Relaxed crystal structures

Be2SiO4 (I-42d), relaxed in HSEsol:
{"group": "I-42d", "cell": {"a": 6.106, "c": 5.974}, "sites": [["Be", "8d", 0.1234, 0.25, 0.125], ["Si", "4b", 0, 0, 0.5], ["O", "16e", 0.2816, 0.4677, 0.1539]]}

Be2SiO4 (P-42m), relaxed in r2SCAN:
{"group": "P-42m", "cell": {"a": 3.864, "c": 3.91}, "sites": [["Si", "1a", 0, 0, 0], ["Be", "2f", 0.5, 0, 0.5], ["O", "4n", 0.2356, 0.2356, 0.2607]]}

Be2SiO4 (Pnma), relaxed in r2SCAN:
{"group": "Pnma", "cell": {"a": 9.538, "b": 5.644, "c": 4.523}, "sites": [["Be", "8d", 0.1688, 0.5001, 0.3323], ["Si", "4c", 0.4139, 0.25, 0.3265], ["O", "8d", 0.327, 0.0259, 0.1917], ["O", "4c", 0.0788, 0.25, 0.2588], ["O", "4c", 0.1078, 0.75, 0.1854]]}
